Relaxed structures from a DFT study of Zn(Me-amd)(C2H5) adsorbed on Ir(111)

They can include metastable forms and reference structures, such as a clean host or a free molecule. Learned potentials proposed many of the starting structures, and made any amorphous part.

A slab (C6H14Ir96N2Zn), relaxed in rev-vdW-DF2 with the first 64 atoms held:
119
Lattice="10.9144 0 0 -5.4572 9.4522 0 0 0 30" pbc="T T F"
Ir 1.364 0.788 6
Ir 4.093 0.788 6
Ir 6.822 0.788 6
Ir 9.55 0.788 6
Ir 0 3.151 6
Ir 2.729 3.151 6
Ir 5.457 3.151 6
Ir 8.186 3.151 6
Ir -1.364 5.514 6
Ir 1.364 5.514 6
Ir 4.093 5.514 6
Ir 6.822 5.514 6
Ir -2.729 7.877 6
Ir 0 7.877 6
Ir 2.729 7.877 6
Ir 5.457 7.877 6
Ir 0 0 8.228
Ir 2.729 0 8.228
Ir 5.457 0 8.228
Ir 8.186 0 8.228
Ir -1.364 2.363 8.228
Ir 1.364 2.363 8.228
Ir 4.093 2.363 8.228
Ir 6.822 2.363 8.228
Ir -2.729 4.726 8.228
Ir 0 4.726 8.228
Ir 2.729 4.726 8.228
Ir 5.457 4.726 8.228
Ir -4.093 7.089 8.228
Ir -1.364 7.089 8.228
Ir 1.364 7.089 8.228
Ir 4.093 7.089 8.228
Ir 0 1.575 10.456
Ir 2.729 1.575 10.456
Ir 5.457 1.575 10.456
Ir 8.186 1.575 10.456
Ir -1.364 3.938 10.456
Ir 1.364 3.938 10.456
Ir 4.093 3.938 10.456
Ir 6.822 3.938 10.456
Ir -2.729 6.301 10.456
Ir 0 6.301 10.456
Ir 2.729 6.301 10.456
Ir 5.457 6.301 10.456
Ir -4.093 8.665 10.456
Ir -1.364 8.665 10.456
Ir 1.364 8.665 10.456
Ir 4.093 8.665 10.456
Ir 1.364 0.788 12.684
Ir 4.093 0.788 12.684
Ir 6.822 0.788 12.684
Ir 9.55 0.788 12.684
Ir 0 3.151 12.684
Ir 2.729 3.151 12.684
Ir 5.457 3.151 12.684
Ir 8.186 3.151 12.684
Ir -1.364 5.514 12.684
Ir 1.364 5.514 12.684
Ir 4.093 5.514 12.684
Ir 6.822 5.514 12.684
Ir -2.729 7.877 12.684
Ir 0 7.877 12.684
Ir 2.729 7.877 12.684
Ir 5.457 7.877 12.684
Ir -1.362 2.359 14.885
Ir 1.373 2.353 14.884
Ir 4.097 2.357 14.895
Ir 6.823 2.369 14.885
Ir 0.006 4.725 14.882
Ir 2.74 4.724 14.886
Ir 5.474 4.74 14.901
Ir -2.724 4.753 14.923
Ir -1.366 7.092 14.92
Ir 1.372 7.089 14.887
Ir 4.11 7.092 14.892
Ir -5.433 9.436 14.913
Ir -0.016 9.434 14.928
Ir 2.738 9.448 14.894
Ir -4.075 7.1 14.974
Ir -2.724 9.421 14.963
Ir -0.006 1.604 17.051
Ir 2.753 1.613 17.067
Ir 5.479 1.587 17.064
Ir 8.188 1.573 17.067
Ir -1.331 3.909 17.057
Ir 1.389 3.932 17.072
Ir 4.106 3.931 17.078
Ir 6.828 3.911 17.07
Ir 0.072 6.268 17.055
Ir 2.737 6.29 17.073
Ir 5.401 6.261 17.11
Ir 1.402 8.656 17.069
Ir 4.077 8.663 17.068
Ir -2.631 6.252 17.177
Ir -1.332 8.649 17.198
Ir -4.122 8.773 17.282
Zn 6.56 6.941 19.113
N -1.221 8.373 19.264
N -2.351 6.309 19.363
C -4.11 9.312 19.423
H 2.159 0.608 19.46
H 4.667 0.95 19.521
H -0.202 1.39 19.53
H 7.698 4.41 19.607
H -1.455 4.422 19.824
C -1.484 7.242 19.894
H 4.667 9.226 19.944
C 0.079 0.445 20.035
C -2.383 4.99 20.028
H 0.531 9.325 20.012
C -0.566 9.448 20.019
H -3.713 8.542 20.145
H 4.519 0.05 21.054
H 0.236 0.678 21.105
H -2.533 5.084 21.115
H -0.409 5.932 21.196
C -0.849 6.939 21.228
H -0.046 7.642 21.461
H -1.582 6.954 22.05

A slab (C6H14Ir96N2Zn), relaxed in rev-vdW-DF2 with the first 64 atoms held:
119
Lattice="10.9144 0 0 -5.4572 9.4522 0 0 0 30" pbc="T T F"
Ir 1.364 0.788 6
Ir 4.093 0.788 6
Ir 6.822 0.788 6
Ir 9.55 0.788 6
Ir 0 3.151 6
Ir 2.729 3.151 6
Ir 5.457 3.151 6
Ir 8.186 3.151 6
Ir -1.364 5.514 6
Ir 1.364 5.514 6
Ir 4.093 5.514 6
Ir 6.822 5.514 6
Ir -2.729 7.877 6
Ir 0 7.877 6
Ir 2.729 7.877 6
Ir 5.457 7.877 6
Ir 0 0 8.228
Ir 2.729 0 8.228
Ir 5.457 0 8.228
Ir 8.186 0 8.228
Ir -1.364 2.363 8.228
Ir 1.364 2.363 8.228
Ir 4.093 2.363 8.228
Ir 6.822 2.363 8.228
Ir -2.729 4.726 8.228
Ir 0 4.726 8.228
Ir 2.729 4.726 8.228
Ir 5.457 4.726 8.228
Ir -4.093 7.089 8.228
Ir -1.364 7.089 8.228
Ir 1.364 7.089 8.228
Ir 4.093 7.089 8.228
Ir 0 1.575 10.456
Ir 2.729 1.575 10.456
Ir 5.457 1.575 10.456
Ir 8.186 1.575 10.456
Ir -1.364 3.938 10.456
Ir 1.364 3.938 10.456
Ir 4.093 3.938 10.456
Ir 6.822 3.938 10.456
Ir -2.729 6.301 10.456
Ir 0 6.301 10.456
Ir 2.729 6.301 10.456
Ir 5.457 6.301 10.456
Ir -4.093 8.665 10.456
Ir -1.364 8.665 10.456
Ir 1.364 8.665 10.456
Ir 4.093 8.665 10.456
Ir 1.364 0.788 12.684
Ir 4.093 0.788 12.684
Ir 6.822 0.788 12.684
Ir 9.55 0.788 12.684
Ir 0 3.151 12.684
Ir 2.729 3.151 12.684
Ir 5.457 3.151 12.684
Ir 8.186 3.151 12.684
Ir -1.364 5.514 12.684
Ir 1.364 5.514 12.684
Ir 4.093 5.514 12.684
Ir 6.822 5.514 12.684
Ir -2.729 7.877 12.684
Ir 0 7.877 12.684
Ir 2.729 7.877 12.684
Ir 5.457 7.877 12.684
Ir 0.006 0.004 14.89
Ir 2.746 0.005 14.903
Ir -1.361 2.362 14.9
Ir 1.385 2.369 14.902
Ir 4.11 2.38 14.932
Ir 6.821 2.363 14.884
Ir 0.005 4.723 14.91
Ir 2.763 4.715 14.934
Ir 5.471 4.726 14.9
Ir 8.184 4.719 14.905
Ir -4.091 7.087 14.896
Ir -1.395 7.064 14.942
Ir 1.363 7.076 14.907
Ir 4.107 7.078 14.916
Ir 0 9.44 14.878
Ir 2.729 9.445 14.891
Ir 5.513 1.515 17.069
Ir 0.015 1.582 17.08
Ir 2.737 1.582 17.108
Ir 8.202 1.556 17.076
Ir -1.328 3.921 17.086
Ir 1.369 3.944 17.094
Ir 6.863 3.87 17.111
Ir -0.005 6.292 17.093
Ir 2.729 6.316 17.077
Ir 5.464 6.4 17.107
Ir -4.071 8.73 17.067
Ir -1.35 8.654 17.082
Ir 1.372 8.652 17.078
Ir 4.093 8.688 17.072
Ir 4.134 3.984 17.221
Ir -2.766 6.277 17.208
N 6.621 5.962 18.783
C 6.352 4.515 19.044
N 4.909 4.199 19.175
Zn 4.278 2.191 19.287
H -3.999 7.889 19.582
H 4.016 6.065 19.765
C 6.785 6.859 19.945
H -1.424 8.628 19.852
H 8.234 4.202 20.067
C 4.118 5.018 20.107
H 7.104 2.833 20.159
C 7.175 3.929 20.179
H 3.104 4.599 20.175
H -3.235 6.572 20.52
H 5.902 6.823 20.599
H 0.058 9.103 20.689
C -1.041 9.128 20.762
C 3.881 1.097 20.891
H 2.785 1.108 21.005
H 4.577 4.995 21.111
H 6.816 4.284 21.163
H -1.33 8.499 21.624
H 4.316 1.621 21.757

A slab (C6H14Ir96N2Zn), relaxed in rev-vdW-DF2 with the first 64 atoms held:
119
Lattice="10.9144 0 0 -5.4572 9.4522 0 0 0 30" pbc="T T F"
Ir 1.364 0.788 6
Ir 4.093 0.788 6
Ir 6.822 0.788 6
Ir 9.55 0.788 6
Ir 0 3.151 6
Ir 2.729 3.151 6
Ir 5.457 3.151 6
Ir 8.186 3.151 6
Ir -1.364 5.514 6
Ir 1.364 5.514 6
Ir 4.093 5.514 6
Ir 6.822 5.514 6
Ir -2.729 7.877 6
Ir 0 7.877 6
Ir 2.729 7.877 6
Ir 5.457 7.877 6
Ir 0 0 8.228
Ir 2.729 0 8.228
Ir 5.457 0 8.228
Ir 8.186 0 8.228
Ir -1.364 2.363 8.228
Ir 1.364 2.363 8.228
Ir 4.093 2.363 8.228
Ir 6.822 2.363 8.228
Ir -2.729 4.726 8.228
Ir 0 4.726 8.228
Ir 2.729 4.726 8.228
Ir 5.457 4.726 8.228
Ir -4.093 7.089 8.228
Ir -1.364 7.089 8.228
Ir 1.364 7.089 8.228
Ir 4.093 7.089 8.228
Ir 0 1.575 10.456
Ir 2.729 1.575 10.456
Ir 5.457 1.575 10.456
Ir 8.186 1.575 10.456
Ir -1.364 3.938 10.456
Ir 1.364 3.938 10.456
Ir 4.093 3.938 10.456
Ir 6.822 3.938 10.456
Ir -2.729 6.301 10.456
Ir 0 6.301 10.456
Ir 2.729 6.301 10.456
Ir 5.457 6.301 10.456
Ir -4.093 8.665 10.456
Ir -1.364 8.665 10.456
Ir 1.364 8.665 10.456
Ir 4.093 8.665 10.456
Ir 1.364 0.788 12.684
Ir 4.093 0.788 12.684
Ir 6.822 0.788 12.684
Ir 9.55 0.788 12.684
Ir 0 3.151 12.684
Ir 2.729 3.151 12.684
Ir 5.457 3.151 12.684
Ir 8.186 3.151 12.684
Ir -1.364 5.514 12.684
Ir 1.364 5.514 12.684
Ir 4.093 5.514 12.684
Ir 6.822 5.514 12.684
Ir -2.729 7.877 12.684
Ir 0 7.877 12.684
Ir 2.729 7.877 12.684
Ir 5.457 7.877 12.684
Ir 2.734 -0.001 14.897
Ir -1.356 2.353 14.893
Ir 1.359 2.366 14.898
Ir 4.096 2.361 14.895
Ir 6.827 2.353 14.889
Ir -2.717 4.713 14.882
Ir 2.722 4.733 14.901
Ir 5.46 4.725 14.894
Ir -0.003 4.755 14.929
Ir -4.084 7.083 14.907
Ir -1.373 7.092 14.899
Ir 1.339 7.076 14.933
Ir 4.089 7.087 14.904
Ir -5.419 9.426 14.945
Ir -0.006 9.431 14.925
Ir 2.739 9.44 14.892
Ir 0.007 1.572 17.085
Ir 2.72 1.637 17.066
Ir 5.475 1.595 17.073
Ir 8.197 1.562 17.08
Ir -1.361 3.891 17.063
Ir 1.369 3.939 17.088
Ir 4.102 3.94 17.086
Ir 6.823 3.918 17.07
Ir -2.772 6.227 17.089
Ir 2.729 6.293 17.098
Ir 5.424 6.283 17.078
Ir 4.12 8.65 17.087
Ir -1.351 8.75 17.14
Ir 1.404 8.686 17.076
Ir -4.038 8.643 17.216
Ir -0.064 6.292 17.256
N -2.569 8.308 18.783
C -2.363 6.856 19.048
N -0.937 6.535 19.234
Zn 0.422 8.08 19.354
H 2.844 0.778 19.647
H -1.158 4.462 19.721
H 6.597 6.678 19.91
H 7.745 1.128 19.954
C -2.638 9.181 19.972
H 0.42 5.193 20.1
H 7.593 5.226 20.116
C -0.662 5.38 20.097
C -3.298 6.323 20.121
H 6.127 1.557 20.526
H -3.572 9 20.524
H -1.776 8.986 20.635
C 7.023 0.963 20.772
C 1.246 8.934 20.943
H -0.998 5.575 21.129
H -3.002 6.668 21.128
H 2.158 8.349 21.147
H 7.462 1.391 21.691
H 0.549 8.763 21.781

A slab (C6H14Ir96N2Zn), relaxed in rev-vdW-DF2 with the first 64 atoms held:
119
Lattice="10.9144 0 0 -5.4572 9.4522 0 0 0 30" pbc="T T F"
Ir 1.364 0.788 6
Ir 4.093 0.788 6
Ir 6.822 0.788 6
Ir 9.55 0.788 6
Ir 0 3.151 6
Ir 2.729 3.151 6
Ir 5.457 3.151 6
Ir 8.186 3.151 6
Ir -1.364 5.514 6
Ir 1.364 5.514 6
Ir 4.093 5.514 6
Ir 6.822 5.514 6
Ir -2.729 7.877 6
Ir 0 7.877 6
Ir 2.729 7.877 6
Ir 5.457 7.877 6
Ir 0 0 8.228
Ir 2.729 0 8.228
Ir 5.457 0 8.228
Ir 8.186 0 8.228
Ir -1.364 2.363 8.228
Ir 1.364 2.363 8.228
Ir 4.093 2.363 8.228
Ir 6.822 2.363 8.228
Ir -2.729 4.726 8.228
Ir 0 4.726 8.228
Ir 2.729 4.726 8.228
Ir 5.457 4.726 8.228
Ir -4.093 7.089 8.228
Ir -1.364 7.089 8.228
Ir 1.364 7.089 8.228
Ir 4.093 7.089 8.228
Ir 0 1.575 10.456
Ir 2.729 1.575 10.456
Ir 5.457 1.575 10.456
Ir 8.186 1.575 10.456
Ir -1.364 3.938 10.456
Ir 1.364 3.938 10.456
Ir 4.093 3.938 10.456
Ir 6.822 3.938 10.456
Ir -2.729 6.301 10.456
Ir 0 6.301 10.456
Ir 2.729 6.301 10.456
Ir 5.457 6.301 10.456
Ir -4.093 8.665 10.456
Ir -1.364 8.665 10.456
Ir 1.364 8.665 10.456
Ir 4.093 8.665 10.456
Ir 1.364 0.788 12.684
Ir 4.093 0.788 12.684
Ir 6.822 0.788 12.684
Ir 9.55 0.788 12.684
Ir 0 3.151 12.684
Ir 2.729 3.151 12.684
Ir 5.457 3.151 12.684
Ir 8.186 3.151 12.684
Ir -1.364 5.514 12.684
Ir 1.364 5.514 12.684
Ir 4.093 5.514 12.684
Ir 6.822 5.514 12.684
Ir -2.729 7.877 12.684
Ir 0 7.877 12.684
Ir 2.729 7.877 12.684
Ir 5.457 7.877 12.684
Ir 4.112 2.344 14.931
Ir 6.811 2.342 14.923
Ir 1.375 2.357 14.885
Ir 9.554 2.354 14.887
Ir -2.72 4.721 14.892
Ir 0.01 4.727 14.887
Ir 2.736 4.723 14.902
Ir 5.46 4.719 14.895
Ir -4.085 7.09 14.896
Ir -1.351 7.109 14.923
Ir 1.37 7.102 14.903
Ir 4.095 7.088 14.895
Ir -5.45 9.447 14.902
Ir -2.702 9.444 14.93
Ir 0.008 9.448 14.918
Ir 2.72 9.441 14.903
Ir 0.021 1.569 17.075
Ir 2.711 1.584 17.087
Ir 8.248 1.574 17.057
Ir -1.345 3.927 17.073
Ir 1.38 3.922 17.077
Ir 4.106 3.955 17.081
Ir 6.846 3.956 17.07
Ir 0.032 6.249 17.058
Ir -2.731 6.272 17.071
Ir 2.749 6.297 17.084
Ir 5.469 6.294 17.082
Ir -4.103 8.647 17.081
Ir 4.107 8.65 17.085
Ir 5.512 1.603 17.19
Ir -1.361 8.604 17.189
Ir 1.378 8.655 17.218
N 5.805 1.127 19.189
N -0.809 8.598 19.187
C 0.561 9.127 19.195
Zn 3.693 1.04 19.463
H 7.772 1.858 19.606
H -0.478 6.527 19.615
H 1.806 3.61 19.805
H 6.428 3.005 19.856
H -2.138 7.136 19.859
C 6.722 1.952 19.964
C -1.077 7.397 19.967
H 1.582 7.505 20.189
H 2.474 9.033 20.189
C 1.474 8.593 20.283
H 1.474 1.244 20.64
C 2.426 1.771 20.806
C 2.244 3.283 20.765
H 3.195 3.826 20.882
H 6.685 1.672 21.031
H -0.854 7.571 21.034
H 1.075 8.826 21.288
H 1.564 3.628 21.565
H 2.834 1.439 21.777

A slab (C6H14Ir96N2Zn), relaxed in rev-vdW-DF2 with the first 64 atoms held:
119
Lattice="10.9144 0 0 -5.4572 9.4522 0 0 0 30" pbc="T T F"
Ir 1.364 0.788 6
Ir 4.093 0.788 6
Ir 6.822 0.788 6
Ir 9.55 0.788 6
Ir 0 3.151 6
Ir 2.729 3.151 6
Ir 5.457 3.151 6
Ir 8.186 3.151 6
Ir -1.364 5.514 6
Ir 1.364 5.514 6
Ir 4.093 5.514 6
Ir 6.822 5.514 6
Ir -2.729 7.877 6
Ir 0 7.877 6
Ir 2.729 7.877 6
Ir 5.457 7.877 6
Ir 0 0 8.228
Ir 2.729 0 8.228
Ir 5.457 0 8.228
Ir 8.186 0 8.228
Ir -1.364 2.363 8.228
Ir 1.364 2.363 8.228
Ir 4.093 2.363 8.228
Ir 6.822 2.363 8.228
Ir -2.729 4.726 8.228
Ir 0 4.726 8.228
Ir 2.729 4.726 8.228
Ir 5.457 4.726 8.228
Ir -4.093 7.089 8.228
Ir -1.364 7.089 8.228
Ir 1.364 7.089 8.228
Ir 4.093 7.089 8.228
Ir 0 1.575 10.456
Ir 2.729 1.575 10.456
Ir 5.457 1.575 10.456
Ir 8.186 1.575 10.456
Ir -1.364 3.938 10.456
Ir 1.364 3.938 10.456
Ir 4.093 3.938 10.456
Ir 6.822 3.938 10.456
Ir -2.729 6.301 10.456
Ir 0 6.301 10.456
Ir 2.729 6.301 10.456
Ir 5.457 6.301 10.456
Ir -4.093 8.665 10.456
Ir -1.364 8.665 10.456
Ir 1.364 8.665 10.456
Ir 4.093 8.665 10.456
Ir 1.364 0.788 12.684
Ir 4.093 0.788 12.684
Ir 6.822 0.788 12.684
Ir 9.55 0.788 12.684
Ir 0 3.151 12.684
Ir 2.729 3.151 12.684
Ir 5.457 3.151 12.684
Ir 8.186 3.151 12.684
Ir -1.364 5.514 12.684
Ir 1.364 5.514 12.684
Ir 4.093 5.514 12.684
Ir 6.822 5.514 12.684
Ir -2.729 7.877 12.684
Ir 0 7.877 12.684
Ir 2.729 7.877 12.684
Ir 5.457 7.877 12.684
Ir 2.732 0 14.904
Ir -1.359 2.361 14.889
Ir 1.367 2.364 14.891
Ir 4.098 2.378 14.937
Ir 6.823 2.363 14.893
Ir -2.722 4.731 14.886
Ir 0.002 4.731 14.898
Ir 2.739 4.725 14.904
Ir 5.469 4.711 14.887
Ir -1.367 7.102 14.898
Ir 1.364 7.099 14.891
Ir 4.109 7.071 14.913
Ir 6.801 7.066 14.936
Ir 2.728 9.45 14.904
Ir 5.461 9.436 14.899
Ir 5.46 0.049 14.951
Ir 2.683 1.544 17.082
Ir 8.241 1.539 17.067
Ir 0.014 1.559 17.073
Ir -1.333 3.936 17.072
Ir 1.34 3.937 17.077
Ir 6.927 3.9 17.092
Ir 4.034 3.963 17.133
Ir -2.695 6.309 17.076
Ir 0.002 6.305 17.079
Ir 2.689 6.325 17.06
Ir -4.102 8.635 17.09
Ir 4.106 8.647 17.09
Ir -1.361 8.656 17.091
Ir 1.374 8.659 17.088
Ir 5.502 1.603 17.244
Ir 5.481 6.221 17.218
N 4.994 4.787 18.782
C 6.157 3.891 19.043
N 5.73 2.495 19.24
Zn 3.741 2.026 19.346
H 3.342 5.772 19.643
H 7.645 1.656 19.71
H 7.277 5.507 19.901
H 1.391 0.015 19.975
C 4.262 5.268 19.97
H 6.23 0.651 20.103
C 6.604 1.683 20.096
H 8.046 3.925 20.114
C 7.082 4.446 20.114
H 4.88 5.982 20.535
H 3.996 4.416 20.623
C 2.012 0.184 20.87
C 2.58 1.6 20.898
H 1.778 2.355 20.886
H -2.653 8.871 20.859
H 6.612 2.072 21.127
H 6.633 4.362 21.12
H 3.197 1.771 21.797
H -4.08 9.442 21.753
